Relaxed structures: amorphous SiO2/HfO2 with an oxide layer of 75% Gd and 25% La

Each slab has the added oxide between SiO2 below and HfO2 above. Learned potentials melted, quenched and relaxed it. DFT then relaxed only its middle, for up to 12 steps.

A slab (Gd6Hf24La2O108Si24), relaxed in r2SCAN:
164
Lattice="10.5 0 0 0 10.5 0 0 0 29" pbc="T T F"
O 5.556 5.339 5.125
O 2.915 6.08 5.152
O 4.749 7.971 5.246
O 3.831 10.454 5.165
O 6.627 9.704 5.269
O 1.243 9.675 5.4
Si 4.431 6.442 5.631
O 7.293 3.114 5.678
O 9.223 9.119 5.668
Si 5.069 9.499 5.705
O 1.045 4.351 5.786
O 0.517 7.113 5.785
Si 2.395 0.167 5.963
O 1.891 1.73 6.018
Si 1.555 5.878 6.042
O 9.864 2.401 6.089
Si 6.113 4.17 6.124
Si 0.204 8.68 6.176
Si 7.862 9.688 6.346
Si 0.844 2.901 6.523
O 4.822 3.277 6.596
Si 8.362 2.306 6.655
O 8.015 0.734 6.834
O 4.457 6.346 7.245
O 5.171 9.845 7.304
O 2.683 10.059 7.45
O 6.718 4.893 7.463
O 1.917 5.953 7.623
O 7.599 8.615 7.561
O 0.293 8.938 7.783
O 8.348 3.036 8.126
O 0.941 3.118 8.136
Si 4.509 2.993 8.176
Si 3.371 5.82 8.308
Si 4.021 10.445 8.286
O 3.85 1.557 8.375
Si 7.117 3.914 8.706
O 3.652 4.265 8.725
O 9.874 0.881 8.762
O 5.882 2.904 8.982
Si 0.332 10.044 9.02
Si 0.566 1.951 9.238
Si 7.371 8.448 9.157
O 1.555 0.613 9.452
O 5.975 7.674 9.513
O 3.454 6.798 9.595
O 4.078 9.496 9.603
O 8.581 7.533 9.735
O 7.543 4.682 10.029
O 7.354 9.867 9.971
Si 4.498 7.992 10.05
O 10.492 9.225 10.378
O 0.386 2.804 10.572
Si 9.768 7.836 10.812
O 0.291 6.638 10.991
O 6.7 1.536 11.438
Si 7.106 10.487 11.464
O 4.251 7.785 11.657
La 2.241 5.887 11.945
Si 0.996 3.111 12.046
O 2.562 3.546 12.027
La 8.328 5.236 12.078
O 5.876 9.666 12.125
O 8.959 7.885 12.264
O 3.129 10.042 12.276
O 8.404 10.346 12.43
O 5.804 3.816 12.511
Si 4.411 9.174 12.588
Si 6.75 2.53 12.74
O 0.199 4.372 12.703
O 0.702 1.819 12.969
O 8.274 3.031 12.961
Si 8.885 9.112 13.405
Gd 1.651 0.064 13.721
Gd 4.162 3.522 13.931
O 2.916 5.569 14.028
O 10.364 9.293 14.001
O 6.229 1.778 14.107
O 7.633 5.705 14.228
O 4.465 8.789 14.157
Gd 9.784 2.728 14.535
O 7.712 8.844 14.499
O 3.321 1.439 14.658
Hf 5.974 8.89 15.414
O 8.67 1.092 15.539
O 1.032 1.212 15.721
O 5.598 3.86 15.712
O 2.711 3.539 15.935
O 0.04 4.24 15.887
Gd 1.752 5.481 15.902
Si 2.483 1.917 15.965
Hf 6.897 1.885 16.043
Hf 7.045 5.336 15.999
O 5.989 7.193 16.328
O 8.123 3.52 16.396
O 6.06 0.054 16.481
Gd 9.884 0.436 17.302
O 8.615 5.92 17.252
O 3.165 1.595 17.41
O 4.37 8.965 17.432
O 3.189 5.764 17.603
O 5.761 2.099 17.834
Gd 4.369 3.795 17.763
Hf 9.668 4.011 17.771
O 0.346 2.337 17.942
O 5.885 5.419 17.917
O 0.222 8.883 17.925
O 0.519 5.638 18.032
Hf 4.628 0.296 18.185
Hf 4.603 7.135 18.156
O 8.173 1.267 18.254
Hf 9.698 7.205 18.413
O 8.182 3.898 19.192
O 2.905 0.118 19.338
O 2.838 3.727 19.376
O 2.865 7.466 19.357
Hf 1.58 2.1 19.5
Hf 6.955 2.157 19.512
Hf 1.899 5.546 19.53
Hf 7.009 5.558 19.576
O 8.238 7.12 19.606
Hf 1.622 9.098 19.552
O 0.421 0.336 19.896
O 5.653 0.507 19.858
O 5.513 7.047 19.887
O 5.694 3.787 19.966
O 0.42 3.863 19.956
O 0.448 7.246 20.001
O 1.572 2.045 21.589
O 6.822 2.045 21.587
O 1.573 5.545 21.591
O 6.823 5.546 21.589
O 1.576 9.039 21.594
O 6.824 9.042 21.59
O 9.545 2.043 21.781
O 4.295 2.053 21.783
O 9.546 5.548 21.785
O 4.294 5.555 21.785
O 4.295 9.05 21.784
O 9.547 9.044 21.784
Hf 0.161 0.295 22.072
Hf 5.411 0.3 22.07
Hf 0.161 3.796 22.072
Hf 5.41 3.803 22.071
Hf 0.165 7.296 22.076
Hf 5.413 7.302 22.073
Hf 8.073 2.044 23.171
Hf 2.825 2.051 23.173
Hf 8.076 5.545 23.174
Hf 2.825 5.551 23.177
Hf 2.828 9.049 23.178
Hf 8.076 9.044 23.174
O 1.53 0.301 23.546
O 6.778 0.299 23.545
O 1.529 3.801 23.547
O 6.779 3.799 23.545
O 6.783 7.296 23.547
O 3.971 0.302 23.595
O 9.22 0.294 23.596
O 3.971 3.802 23.597
O 9.22 3.793 23.595
O 1.534 7.295 23.552
O 3.977 7.303 23.604
O 9.225 7.296 23.602

A slab (Gd6Hf24La2O108Si24), relaxed in r2SCAN:
164
Lattice="10.5 0 0 0 10.5 0 0 0 29" pbc="T T F"
O 7.792 6.409 5.236
O 9.318 0.576 5.35
O 5.131 6.697 5.344
O 4.4 3.028 5.426
O 6.5 4.325 5.389
O 0.735 9.336 5.374
O 9.634 3.344 5.52
O 1.735 3.892 5.611
O 2.828 7.731 5.633
O 7.236 1.981 5.675
O 10.344 5.91 5.727
Si 6.416 5.857 5.811
Si 8.843 1.992 6.01
Si 5.953 2.95 5.991
O 9.013 8.357 5.99
Si 0.259 4.372 6.131
Si 9.833 9.723 6.086
Si 9.035 6.769 6.192
Si 2.049 9.017 6.231
Si 3.193 3.701 6.339
O 2.794 10.474 6.339
Si 3.943 6.858 6.447
O 3.531 5.275 6.82
O 6.294 5.914 7.44
O 3.059 2.506 7.462
O 9.304 1.963 7.579
O 5.747 2.725 7.58
Si 2.815 0.906 7.691
O 4.352 7.884 7.683
O 1.593 8.544 7.714
O 9.842 10.011 7.686
O 0.318 4.396 7.758
O 8.743 6.346 7.764
Si 10.226 0.905 8.413
O 1.346 0.961 8.382
Si 7.461 5.685 8.542
O 3.918 0.04 8.577
O 1.817 6.342 8.832
O 7.516 4.09 8.859
Si 4.38 9.007 8.87
Si 6.35 2.979 9.012
Si 1.137 4.909 9.133
Si 1.779 7.903 9.172
O 5.826 9.342 9.508
O 6.788 1.539 9.566
O 5.115 3.591 9.802
O 2.437 4.092 9.781
O 9.718 0.818 9.926
O 6.899 6.339 9.924
O 3.23 8.356 9.886
O 0.67 8.284 10.247
Si 6.179 0.226 10.349
O 0.086 5.121 10.337
Si 3.847 4.099 10.633
O 4.813 0.705 11.05
O 4.405 5.61 11.053
O 7.456 10.339 11.237
Si 8.983 0.404 11.326
Si 6.059 6.081 11.325
Si 0.231 8.415 11.829
O 3.794 3.094 11.891
Si 10.476 5.482 11.946
O 9.745 9.645 11.971
O 9.91 7.021 12.138
O 5.795 7.427 12.165
Si 4.122 1.512 12.311
O 9.071 1.678 12.264
O 6.806 5.056 12.297
Gd 3.5 7.518 12.386
O 2.641 0.943 12.597
O 1.519 5.536 12.602
O 9.64 4.368 12.662
O 1.53 8.666 12.743
O 5.301 1.402 13.417
Gd 0.418 2.495 13.373
La 7.391 3.069 13.371
O 4.016 9.003 13.829
Gd 7.406 6.977 14.119
Si 1.828 5.455 14.287
Hf 2.199 10.247 14.253
O 3.111 6.452 14.37
O 0.595 0.759 14.597
O 2.062 3.859 14.625
O 9.218 2.86 14.681
O 0.562 5.926 15.136
O 8.262 8.594 15.135
O 3.306 1.211 15.218
O 5.748 3.189 15.181
O 5.663 6.678 15.361
Hf 5.352 1.25 15.534
O 7.38 0.917 15.576
Hf 4.173 7.983 15.573
O 8.151 5.525 15.658
O 2.327 9.002 15.82
O 5.399 9.591 16.244
Hf 8.979 2.092 16.441
Hf 2.918 2.943 16.352
Hf 7.751 9.671 16.648
Gd 6.114 4.752 16.698
Hf 9.814 5.639 16.691
O 10.291 3.676 17.121
O 3.71 4.564 17.147
O 9.273 0.321 17.335
O 4.529 1.99 17.316
O 7.569 3.028 17.385
O 0.282 7.381 17.557
O 3.819 7.786 17.623
O 1.853 2.096 17.764
O 7.065 8.076 17.816
Gd 1.799 9.057 17.902
O 6.576 0.107 18.376
Hf 5.247 9.156 18.394
O 8.934 5.772 18.572
O 5.971 5.492 18.807
O 3.589 10.266 18.892
Hf 0.551 3.248 19.024
O 1.169 5.103 19.089
Hf 3.736 1.719 19.249
Gd 7.336 1.908 19.305
La 3.681 5.886 19.254
Hf 7.334 6.85 19.381
Hf 0.115 6.788 19.491
O 1.881 7.805 19.786
O 5.368 2.633 19.922
O 9.317 2.789 19.862
O 5.575 7.955 19.95
O 2.262 2.832 20.022
O 9.029 7.923 20.002
O 0.316 1.417 21.591
O 3.813 1.418 21.591
O 7.314 1.419 21.592
O 0.316 6.668 21.583
O 3.816 6.669 21.582
O 7.317 6.669 21.584
O 0.316 3.944 21.781
O 3.812 3.944 21.778
O 7.314 3.945 21.78
O 0.315 9.195 21.78
O 3.82 9.197 21.779
O 7.319 9.198 21.777
Hf 2.064 2.826 22.073
Hf 5.563 2.829 22.07
Hf 9.064 2.829 22.072
Hf 2.068 8.081 22.063
Hf 5.569 8.081 22.064
Hf 9.066 8.08 22.066
Hf 0.316 0.164 23.174
Hf 3.818 0.164 23.173
Hf 7.317 0.165 23.174
Hf 0.317 5.416 23.168
Hf 3.815 5.417 23.166
Hf 7.316 5.417 23.168
O 2.063 1.457 23.549
O 5.561 1.461 23.546
O 9.067 1.459 23.546
O 2.064 6.709 23.535
O 5.566 6.712 23.538
O 9.068 6.71 23.54
O 2.066 4.267 23.598
O 5.563 4.271 23.592
O 9.064 4.269 23.595
O 2.068 9.515 23.593
O 5.571 9.518 23.595
O 9.064 9.516 23.598

A slab (Gd6Hf24La2O108Si24), relaxed in r2SCAN:
164
Lattice="10.5 0 0 0 10.5 0 0 0 29" pbc="T T F"
O 3.676 7.601 5.11
O 3.082 10.198 5.243
O 5.307 5.463 5.325
O 2.122 2.226 5.406
O 2.661 4.949 5.4
O 0.123 4.007 5.601
O 5.762 9.239 5.616
Si 3.829 6.07 5.707
O 0.396 0.261 5.834
O 7.292 7.121 5.85
Si 4.127 9.036 5.789
O 7.866 4.524 5.858
O 8.358 9.813 5.913
Si 1.979 0.696 5.982
O 8.884 2.026 5.959
Si 1.704 3.715 5.963
Si 6.698 5.622 6.206
Si 9.169 3.607 6.284
Si 7.172 8.71 6.282
Si 9.377 0.523 6.412
O 3.804 6.419 7.289
O 4.008 9.13 7.405
O 2.336 0.606 7.577
O 1.901 3.538 7.565
O 6.119 5.39 7.757
O 9.402 3.874 7.869
O 7.287 8.563 7.916
O 9.405 0.626 8.039
O 8.967 6.445 8.152
Si 3.455 10.267 8.401
Si 4.685 5.792 8.481
Si 9.754 5.168 8.774
O 0.86 5.498 8.826
Si 8.414 7.812 8.827
O 4.608 0.813 8.923
Si 2.054 4.383 8.92
O 3.671 4.647 8.991
O 9.691 8.762 9.119
Si 9.544 10.348 9.499
O 2.777 9.433 9.625
O 4.873 6.782 9.715
O 7.551 7.429 10.098
O 8.113 10.49 10.211
O 9.289 4.938 10.296
O 1.88 3.674 10.372
Si 4.664 1.236 10.548
O 0.061 0.213 10.733
O 4.287 2.765 10.939
O 6.09 0.928 11.162
Si 2.976 9.373 11.237
Si 4.51 6.666 11.289
O 3.688 0.317 11.502
Si 3.097 3.792 11.46
Si 7.345 0.033 11.613
O 3.727 5.303 11.637
Si 7.309 7.464 11.657
O 3.781 8.039 11.685
Si 9.626 5.366 11.837
O 5.949 6.633 12.046
O 0.533 6.035 12.131
O 7.097 8.993 12.129
O 1.68 9.285 12.165
O 8.438 6.492 12.267
Si 0.344 10.266 12.348
O 8.04 0.831 12.848
O 9.287 4.123 12.81
O 2.59 3.316 12.902
O 9.889 9.158 13.058
O 0.65 0.992 13.342
O 6.276 2.726 13.689
La 7.076 4.884 13.809
O 5.762 0.278 14.013
Gd 4.05 1.939 14.019
Gd 0.563 3.244 13.973
Gd 0.652 7.272 13.968
Si 6.999 1.325 14.051
O 9.094 6.935 14.827
O 3.299 0.149 15.025
O 5.661 6.134 14.967
O 0.667 5.3 15.059
La 8.837 9.312 15.269
O 7.696 1.127 15.494
O 8.171 4.183 15.63
O 0.71 2.447 15.937
O 4.094 2.72 15.925
O 0.499 8.693 15.914
Gd 1.493 0.315 16.04
Hf 9.54 5.469 16.146
Si 5.662 7.182 16.13
O 6.88 8.332 16.069
Gd 5.194 10.21 16.087
O 4.299 8.078 16.245
Gd 7.607 2.609 17.48
O 5.631 1.278 17.607
O 5.879 6.671 17.686
O 9.258 6.8 17.69
O 9.568 1.45 17.763
O 2.298 1.471 17.8
O 9.605 4.198 17.819
Hf 4.064 2.797 17.93
O 5.766 3.947 17.901
O 2.212 6.879 17.932
O 9.135 9.304 17.866
O 2.267 9.414 17.897
O 2.327 4.036 17.968
Hf 0.641 2.747 18.133
Hf 0.542 8.066 18.169
O 5.723 9.221 18.191
Hf 3.875 8.012 18.327
Hf 7.507 8.075 18.342
Hf 9.313 0.257 19.4
O 7.552 1.29 19.404
Hf 5.833 5.225 19.42
Hf 2.288 5.39 19.432
Hf 2.339 0.256 19.492
Hf 5.814 0.296 19.474
Hf 9.283 5.365 19.493
O 4.072 1.362 19.588
O 4.112 6.511 19.584
O 0.455 6.575 19.589
O 7.543 6.572 19.613
O 0.604 1.349 19.704
O 0.508 9.286 19.802
O 0.551 4.044 19.897
O 4.075 4.047 19.875
O 7.608 4.085 19.866
O 3.904 9.288 19.924
O 7.594 9.302 19.927
O 2.304 10.44 21.548
O 5.804 10.443 21.543
O 9.295 10.442 21.545
O 2.306 5.192 21.553
O 5.808 5.195 21.555
O 9.297 5.193 21.556
O 2.308 2.663 21.741
O 5.805 2.666 21.747
O 9.303 2.667 21.744
O 2.307 7.913 21.744
O 5.81 7.913 21.747
O 9.306 7.913 21.744
Hf 0.557 3.78 22.033
Hf 4.057 3.779 22.035
Hf 7.554 3.783 22.038
Hf 0.556 9.028 22.03
Hf 4.059 9.027 22.028
Hf 7.556 9.029 22.028
Hf 2.306 1.19 23.131
Hf 5.805 1.189 23.131
Hf 9.303 1.192 23.13
Hf 2.307 6.443 23.136
Hf 5.808 6.442 23.141
Hf 9.306 6.443 23.14
O 0.557 5.146 23.508
O 4.057 5.145 23.51
O 7.554 5.146 23.518
O 0.549 10.395 23.501
O 4.058 10.393 23.501
O 7.551 10.396 23.502
O 0.557 2.336 23.554
O 4.054 2.335 23.561
O 7.554 2.338 23.561
O 0.557 7.589 23.559
O 4.057 7.587 23.558
O 7.559 7.591 23.563

A slab (Gd6Hf24La2O108Si24), relaxed in r2SCAN:
164
Lattice="10.5 0 0 0 10.5 0 0 0 29" pbc="T T F"
O 2.317 4.683 5.078
O 10.159 4.002 5.24
O 4.77 3.497 5.271
O 4.715 6.122 5.348
O 7.372 3.883 5.63
Si 3.841 4.795 5.67
O 1.594 2.268 5.851
Si 1.159 3.825 5.866
O 6.919 7.622 5.882
O 6.469 1.469 6.103
O 2.811 0.039 6.224
Si 6.066 3.047 6.154
Si 8.874 3.632 6.192
O 8.157 9.908 6.224
Si 5.41 7.195 6.358
O 4.389 8.449 6.426
O 8.982 2.022 6.485
O 9.612 7.793 6.638
Si 7.846 0.887 6.781
Si 8.081 8.376 6.766
Si 2.26 1.358 7
Si 3.17 9.232 7.117
O 3.602 4.779 7.269
O 1.856 8.238 7.284
O 1.033 4.197 7.453
O 8.996 4.578 7.514
O 5.712 3.369 7.726
O 3.384 2.216 7.812
Si 0.318 7.854 7.759
O 5.585 6.609 7.873
O 1.217 0.791 8.103
Si 4.162 3.597 8.211
O 7.567 8.204 8.325
O 7.768 0.681 8.366
Si 10.361 4.846 8.367
O 0.245 6.421 8.533
O 3.718 9.927 8.493
O 10.392 9.069 8.736
Si 6.702 6.99 9.076
Si 0.459 10.491 9.242
O 7.507 5.581 9.472
O 3.886 3.972 9.746
Si 8.178 1.216 9.842
O 9.957 4.368 9.835
O 7.915 2.826 9.859
O 9.816 0.813 10.021
Si 3.299 9.953 10.057
Si 8.34 4.362 10.181
O 1.655 10.01 10.296
O 6.224 7.698 10.421
O 3.931 0.783 10.681
O 3.864 8.657 10.864
O 7.391 0.441 10.972
Si 3.497 4.33 11.299
O 4.109 5.87 11.528
O 2.012 4.395 11.848
O 8.28 4.592 11.762
Gd 6.327 9.339 11.839
Si 3.646 7.383 11.919
O 4.239 3.057 12.128
Si 3.799 1.425 12.196
O 2.101 7.496 12.339
La 0.433 9.283 12.51
O 8.272 8.545 12.667
O 2.303 1.197 12.783
O 4.999 0.777 13.058
O 4.633 7.855 13.18
Si 8.58 4.45 13.326
O 10.053 3.943 13.772
La 1.433 5.537 13.796
O 10.33 7.465 13.817
O 8.193 5.981 13.898
Si 8.709 7.539 13.853
O 10.136 0.191 14.022
O 7.472 3.526 14.036
Gd 1.006 1.785 14.545
Gd 5.313 2.674 14.479
Si 4.273 7.685 14.816
O 3.557 4.079 14.859
O 2.871 6.945 15.087
O 8.111 8.123 15.255
O 7.152 1.333 15.444
O 4.383 9.2 15.392
O 2.135 0.289 15.615
O 5.258 6.633 15.55
Gd 8.587 10.327 15.66
Hf 8.066 3.017 16.03
O 4.476 1.316 16.144
Si 3.603 10.444 16.163
O 9.822 1.783 16.314
O 6.188 3.936 16.277
Gd 7.324 6.198 16.255
O 1.54 5.073 16.384
O 9.105 4.731 16.457
Hf 3.553 5.232 16.463
O 3.642 9.863 17.72
Hf 0.053 5.245 17.751
O 9.146 6.977 17.86
O 9.062 10.143 17.891
Gd 5.392 2.091 18.024
O 7.648 2.701 17.958
O 3.644 3.852 18.024
O 3.865 6.778 18.091
O 6.56 7.04 18.109
O 1.1 6.999 18.171
O 1.07 10.247 18.212
O 6.285 10.218 18.153
Hf 10.403 1.372 18.295
O 0.715 3.258 18.274
Hf 5.181 8.497 18.494
Hf 10.342 8.561 18.569
O 3.689 1.563 19.408
O 9.243 4.975 19.443
Hf 2.394 3.216 19.486
Hf 7.882 6.732 19.585
Hf 2.541 6.963 19.572
Hf 2.64 10.358 19.558
Hf 7.697 10.358 19.581
O 9.115 1.51 19.769
Hf 8.044 3.383 19.759
O 8.98 8.54 19.949
O 3.794 8.646 19.925
O 1.28 1.498 20.047
O 1.737 5.101 19.99
O 6.58 1.606 20.099
O 6.743 4.985 20.084
O 6.495 8.548 20.106
O 1.264 8.577 20.097
O 2.5 3.301 21.724
O 7.751 3.299 21.728
O 2.496 6.809 21.722
O 7.748 6.798 21.727
O 2.502 10.3 21.72
O 7.754 10.293 21.728
O 5.228 3.3 21.922
O 10.475 3.302 21.916
O 5.223 6.8 21.919
O 10.472 6.802 21.916
O 5.228 10.3 21.921
O 10.477 10.301 21.915
Hf 6.343 1.549 22.214
Hf 1.093 1.551 22.205
Hf 1.089 5.053 22.207
Hf 6.34 5.052 22.212
Hf 6.341 8.55 22.212
Hf 1.092 8.552 22.204
Hf 3.756 3.299 23.308
Hf 9.008 3.299 23.309
Hf 3.753 6.801 23.307
Hf 9.006 6.8 23.308
Hf 3.756 10.298 23.306
Hf 9.011 10.297 23.308
O 4.904 1.549 23.734
O 10.157 1.548 23.729
O 2.464 1.552 23.677
O 7.717 1.551 23.683
O 2.46 5.055 23.678
O 4.901 5.05 23.735
O 7.714 5.052 23.682
O 10.154 5.051 23.731
O 4.904 8.548 23.734
O 7.714 8.549 23.684
O 2.463 8.556 23.678
O 10.156 8.55 23.731

A slab (Gd6Hf24La2O108Si24), relaxed in r2SCAN:
164
Lattice="10.5 0 0 0 10.5 0 0 0 29" pbc="T T F"
O 1.498 8.148 5.092
O 4.139 8.991 5.221
O 9.318 9.075 5.193
O 3.448 6.298 5.511
O 6.758 9.815 5.461
Si 2.994 7.885 5.694
Si 0.307 8.926 5.883
O 0.81 10.486 5.986
Si 5.265 9.789 6.147
Si 8.231 9.89 6.12
O 5.073 0.924 6.322
O 8.931 0.849 6.511
O 4.364 3.748 6.552
O 0.397 2.699 6.764
Si 3.603 5.219 6.772
Si 0.012 1.104 6.874
Si 4.455 2.186 7.159
O 2.082 4.79 7.203
O 2.825 8.132 7.302
O 10.45 8.149 7.301
O 2.952 1.601 7.357
O 5.263 8.869 7.525
O 8.076 9.159 7.553
Si 1.056 3.74 7.872
O 4.382 6.175 7.88
O 8.307 6.559 7.972
Si 9.045 8.014 8.13
Si 4.171 7.804 8.161
O 0.596 0.721 8.372
O 5.297 2.321 8.558
Si 2.056 1.378 8.69
O 6.665 4.502 8.673
O 10.365 4.466 8.679
O 1.815 2.932 9.093
Si 7.507 5.813 9.15
Si 5.945 3.356 9.639
O 2.737 0.462 9.809
O 4.037 7.916 9.758
O 9.064 8.233 9.763
O 6.712 7.064 9.855
Si 10.064 4.715 10.213
O 8.588 5.359 10.278
O 4.67 3.657 10.647
O 7.141 2.956 10.659
Si 7.748 8.024 10.729
O 9.944 3.253 10.867
O 0.718 5.587 10.877
O 8.67 1.058 11.228
O 7.165 9.463 11.22
Si 2.716 0.217 11.41
Si 8.556 2.637 11.434
Si 3.952 7.886 11.383
O 0.547 7.985 11.824
O 3.584 9.412 11.759
O 2.841 6.801 11.899
O 1.245 0.009 12.047
O 3.405 1.573 12.017
Si 3.932 3.149 12.019
Si 1.23 6.542 12.072
O 7.921 7.203 12.123
O 5.261 7.429 12.218
Si 7.991 10.48 12.218
O 2.777 4.05 12.686
Si 0.346 9.304 12.729
O 9.288 9.708 12.807
O 8.645 3.146 12.971
Si 6.61 7.099 13.1
O 4.975 3.134 13.283
O 7.146 0.66 13.414
O 0.805 5.903 13.504
O 6.45 5.606 13.73
Gd 0.171 3.74 14.188
Gd 3.948 5.237 14.314
O 0.74 9.008 14.257
Gd 6.909 3.19 14.357
O 6.83 8.054 14.382
O 4.069 10.009 14.486
O 1.058 1.829 14.581
La 3.427 1.667 14.752
O 3.338 7.278 14.858
Si 3.686 8.757 15.431
Gd 6.581 10.125 15.371
O 8.874 4.164 15.621
Gd 0.217 0.158 15.722
O 5.675 1.796 15.715
O 2.03 4.441 15.685
La 0.911 6.928 15.734
O 5.53 4.487 15.798
Gd 7.473 6.264 15.913
O 8.699 10.081 16.074
O 2.271 9.149 16.249
O 9.317 7.459 16.417
O 5.004 8.664 16.379
O 3.44 2.295 17.109
Hf 5.356 3.159 17.301
O 0.142 2.243 17.448
O 7.315 2.431 17.639
Hf 1.996 3.711 17.694
O 7.04 7.665 17.724
O 0.216 4.848 17.788
O 7.435 5.042 17.777
Hf 8.738 8.935 17.84
Hf 8.961 3.623 17.866
O 3.816 4.629 17.935
O 0.255 10.023 17.888
O 6.963 10.162 17.88
O 3.786 10.257 18.081
O 1.01 7.41 18.179
Hf 2.104 9.057 18.269
Hf 5.371 8.848 18.409
O 3.555 7.687 18.476
O 5.354 2.199 19.179
Hf 0.157 1.11 19.26
Hf 7.211 1.117 19.297
O 1.949 2.292 19.305
O 9.037 7.424 19.309
Hf 3.669 1.186 19.412
Hf 3.972 5.97 19.429
Hf 0.128 6.114 19.378
Hf 7.284 6.265 19.372
O 9.009 2.251 19.462
O 5.599 7.377 19.746
O 8.912 10.237 19.672
O 8.99 4.885 19.803
O 2.017 5.167 19.776
O 5.627 4.909 19.879
O 1.932 10.25 19.891
O 5.519 10.259 19.928
O 0.26 0.899 21.483
O 3.745 0.891 21.478
O 7.264 0.893 21.483
O 0.261 6.148 21.478
O 3.761 6.144 21.481
O 7.243 6.147 21.483
O 0.255 3.625 21.681
O 3.754 3.615 21.665
O 7.249 3.621 21.671
O 0.26 8.871 21.67
O 3.758 8.867 21.672
O 7.261 8.871 21.68
Hf 2.008 4.738 21.962
Hf 5.5 4.74 21.966
Hf 9.002 4.736 21.963
Hf 2.008 9.989 21.964
Hf 5.507 9.982 21.962
Hf 9.011 9.99 21.97
Hf 0.256 2.152 23.067
Hf 3.752 2.151 23.059
Hf 7.252 2.154 23.061
Hf 0.26 7.404 23.061
Hf 3.757 7.4 23.065
Hf 7.256 7.4 23.067
O 2.004 0.86 23.439
O 5.502 0.86 23.426
O 9.01 0.862 23.441
O 2.009 6.111 23.433
O 5.502 6.108 23.444
O 9.005 6.111 23.43
O 2.009 3.303 23.49
O 5.499 3.301 23.49
O 8.998 3.301 23.489
O 2.007 8.553 23.491
O 5.506 8.55 23.492
O 9.012 8.55 23.493

A slab (Gd6Hf24La2O108Si24), relaxed in r2SCAN:
164
Lattice="10.5 0 0 0 10.5 0 0 0 30" pbc="T T F"
O 9.98 6.447 5.488
O 8.835 9.25 5.509
O 1.002 4.284 5.834
O 8.344 1.584 5.915
Si 9.176 7.733 6.127
O 8.813 4.104 6.23
O 4.013 0.08 6.29
O 3.7 4.014 6.252
Si 10.143 5.045 6.329
O 7.734 7.048 6.319
O 5.351 8.254 6.282
Si 8.335 0.041 6.438
O 2.123 1.965 6.355
O 6.27 3.27 6.5
Si 2.203 3.553 6.66
O 1.362 9.98 6.714
Si 7.845 2.907 6.751
O 6.756 10.362 6.777
Si 2.582 0.539 6.942
O 5.545 5.747 6.87
Si 5.262 9.753 6.906
Si 6.294 7.138 7
Si 5.084 4.227 7.068
O 10.095 8.07 7.423
O 9.394 0.018 7.693
Si 0.196 9.522 7.779
O 10.331 5.324 7.931
O 1.98 3.914 8.248
O 7.871 2.614 8.366
O 2.798 0.661 8.541
O 6.611 7.559 8.547
O 4.989 9.603 8.493
O 4.756 4.007 8.638
Si 0.583 4.335 8.978
O 10.26 2.956 9.15
O 0.914 9.46 9.227
Si 6.029 8.773 9.478
Si 8.811 2.513 9.656
O 7.191 9.863 9.696
Si 2.028 0.018 9.815
O 8.768 6.2 9.967
Si 5.088 4.075 10.218
O 8.867 1.116 10.409
O 0.616 5.09 10.432
O 5.839 2.67 10.602
O 6.28 5.214 10.599
O 1.324 1.137 10.764
O 8.35 3.599 10.77
Si 7.851 5.137 10.842
O 2.938 9.636 10.849
O 5.557 8.279 10.938
O 3.767 4.313 11.023
Si 7.899 10.461 11.002
Si 10.01 6.152 11.065
O 0.4 7.237 11.772
O 8.645 9.322 11.808
O 4.206 1.183 11.879
O 6.812 0.662 12.03
Si 5.674 1.837 11.963
O 8.829 5.548 12.197
Si 3.478 10.309 12.246
Si 1.11 1.489 12.363
Si 5.203 7.936 12.534
La 2.488 5.215 12.589
O 4.035 6.88 12.615
Gd 0.018 9.208 12.722
O 1.173 3.023 12.758
O 10.176 0.97 12.936
O 2.094 0.254 13.042
O 4.452 9.36 13.096
O 5.754 2.725 13.288
O 6.518 7.767 13.492
Gd 9.498 2.951 13.923
O 3.71 4.538 14.277
O 9.453 8.451 14.399
O 7.509 4.234 14.533
Gd 8.244 6.341 14.468
Si 6.554 2.933 14.701
O 10.281 5.082 14.726
O 7.621 1.697 14.762
La 7.253 9.888 14.833
O 0.023 2.764 15.758
O 5.478 2.955 15.945
Si 0.38 4.299 16.048
Hf 4.091 4.476 16.089
O 5.366 10.061 16.099
O 1.979 4.555 16.408
O 1.804 7.247 16.357
Gd 10.386 8.523 16.399
O 4.988 6.203 16.495
O 8.756 6.847 16.499
Gd 3.55 8.689 16.537
O 1.699 10.052 16.826
O 8.789 10.199 16.754
O 10.327 4.868 17.499
Gd 5.356 1.095 17.783
Hf 1.819 5.955 17.982
O 3.361 2.199 18.082
O 7.285 2.26 18.143
O 3.701 4.846 18.217
O 7.011 4.925 18.24
Hf 1.936 0.768 18.389
Hf 8.642 0.788 18.397
O 0.073 1.673 18.439
Hf 8.706 6.071 18.351
O 0.122 7.251 18.373
O 3.482 7.365 18.37
O 7.04 7.433 18.375
O 3.816 10.037 18.531
Hf 5.373 6.137 18.565
O 6.786 10.34 18.982
O 9.138 9.669 19.548
O 1.6 4.508 19.553
O 1.587 9.768 19.735
Hf 0.057 3.221 19.82
Hf 3.573 3.433 19.761
Hf 7.066 3.466 19.756
O 8.975 4.488 19.751
Hf 3.385 8.62 19.899
Hf 7.238 8.671 19.856
Hf 0.112 8.403 19.972
O 5.315 4.71 20.068
O 5.271 2.176 20.157
O 5.294 7.672 20.239
O 1.905 2.047 20.302
O 8.751 2.008 20.322
O 8.812 7.237 20.293
O 1.861 7.296 20.373
O 0.061 3.243 21.943
O 3.559 3.242 21.946
O 7.064 3.246 21.948
O 0.065 8.492 21.955
O 3.574 8.496 21.954
O 7.07 8.497 21.959
O 0.066 0.719 22.137
O 3.565 0.72 22.144
O 7.066 0.723 22.15
O 0.066 5.972 22.142
O 3.565 5.972 22.141
O 7.065 5.973 22.148
Hf 1.815 1.837 22.428
Hf 5.314 1.838 22.434
Hf 8.817 1.838 22.431
Hf 1.816 7.088 22.436
Hf 5.317 7.089 22.44
Hf 8.817 7.091 22.441
Hf 0.063 4.501 23.526
Hf 3.562 4.502 23.527
Hf 7.064 4.503 23.532
Hf 0.068 9.756 23.533
Hf 3.567 9.754 23.535
Hf 7.067 9.755 23.54
O 1.812 3.212 23.896
O 5.313 3.212 23.902
O 8.814 3.214 23.9
O 1.819 8.463 23.905
O 5.317 8.465 23.91
O 8.817 8.464 23.913
O 1.814 0.406 23.959
O 5.314 0.405 23.964
O 8.82 0.406 23.961
O 1.814 5.652 23.957
O 5.311 5.652 23.963
O 8.816 5.653 23.961
